Relaxed surfaces of Sn4As3Se (I4/mmm)

Miller indices refer to the conventional cell with roughly a = 5.7 Å, c = 11.6 Å. A slab's termination, or an adsorbate's site, needn't be the most stable one. Unless it was free, the lattice is the bulk crystal's, which may come from another functional.

A (001) slab (9 As, 3 Se and 12 Sn atoms), relaxed in PBEsol with the first 8 atoms held:
24
Lattice="5.7431 0 0 0 5.7431 0 0 0 28.89" pbc="T T F"
Se 0 0 12.948
Sn 2.872 0 12.948
Sn 0 2.872 12.948
As 2.872 2.872 12.948
Sn 2.872 2.872 15.764
Sn 0 0 15.942
As 2.872 0 15.853
As 0 2.872 15.853
As 0 0 6.925
Se 2.872 2.872 7.018
Sn 2.872 0 7.265
Sn 0 2.872 7.265
Sn 0 0 9.726
As 2.872 0 10.01
As 0 2.872 10.01
Sn 2.872 2.872 10.074
As 0 0 18.762
Se 2.872 2.872 18.811
Sn 2.872 0 18.91
Sn 0 2.872 18.91
Sn 0 0 21.501
Sn 2.872 2.872 21.587
As 2.872 0 21.752
As 0 2.872 21.752

A (101) slab (18 As, 6 Se and 24 Sn atoms), relaxed in PBEsol:
48
Lattice="5.7431 0 0 0 12.9589 0 0 0 29.7248" pbc="T T F"
Se 0 5.288 7.125
Sn 2.872 5.303 7.338
As 0 1.296 8.372
As 2.872 7.837 8.454
Sn 0 7.707 8.554
Sn 2.872 1.413 8.656
Sn 0 3.819 9.466
As 0 10.445 9.628
Sn 2.872 10.446 9.737
As 2.872 3.944 9.761
Sn 0 0.01 10.783
Sn 2.872 6.544 10.925
As 0 6.544 11.026
As 2.872 0.14 11.071
Sn 0 9.176 12.096
Se 2.872 9.224 12.229
Se 0 2.684 12.299
Sn 2.872 2.664 12.42
Sn 0 5.307 13.622
As 2.872 5.281 13.625
As 0 11.739 13.558
Sn 2.872 11.83 13.71
Sn 0 1.377 14.79
As 0 7.869 14.773
Sn 2.872 7.881 14.935
As 2.872 1.388 14.951
Sn 0 10.387 16.015
As 0 3.977 16.1
Sn 2.872 3.951 16.103
As 2.872 10.477 16.166
Sn 0 6.594 17.305
Se 2.872 6.574 17.426
Se 0 0.033 17.495
Sn 2.872 0.081 17.629
As 2.872 2.714 18.699
As 0 9.118 18.654
Sn 0 2.713 18.8
Sn 2.872 9.248 18.942
As 0 5.313 19.964
Sn 0 11.77 19.988
As 2.872 11.771 20.097
Sn 2.872 5.439 20.259
Sn 0 7.844 21.068
Sn 2.872 1.551 21.171
As 0 1.421 21.271
As 2.872 7.961 21.353
Sn 0 3.955 22.387
Se 2.872 3.97 22.6

A (105) slab (15 As, 5 Se and 20 Sn atoms), relaxed in PBEsol with the first 16 atoms held:
40
Lattice="5.7431 0 0 -2.8715 15.488 0 0 0 25.5874" pbc="T T F"
As 2.872 13.915 10.909
Sn 0 13.949 10.992
Sn 0 4.84 11.448
As 2.872 4.84 11.448
Sn 2.872 11.22 11.904
As 0 11.253 11.986
Se 0 2.178 12.524
Sn 2.872 2.178 12.524
Sn 0 8.625 13.145
As 2.872 8.591 13.063
As 0 15.004 13.601
Sn 2.872 15.004 13.601
As 0 5.929 14.14
Sn 2.872 5.896 14.057
Sn 0 12.342 14.678
Se 2.872 12.342 14.678
As 2.872 15.344 6.977
Sn 0 15.432 7.276
Se 0 12.827 8.111
Sn 2.872 12.959 8.372
As 0 3.71 8.9
Sn 2.872 3.657 8.942
As 2.872 10.168 9.227
Sn 0 1.022 9.435
Sn 0 10.207 9.468
As 2.872 1.038 9.803
Se 0 7.483 10.256
Sn 2.872 7.622 10.535
Sn 0 3.105 15.107
As 2.872 3.264 15.199
As 0 9.642 15.777
Sn 2.872 0.577 16.102
Sn 2.872 9.562 16.085
As 0 0.589 16.245
Se 2.872 6.889 16.708
Sn 0 7.004 16.717
Sn 2.872 13.279 17.274
As 0 13.496 17.345
Sn 0 10.919 18.219
As 2.872 10.822 18.532
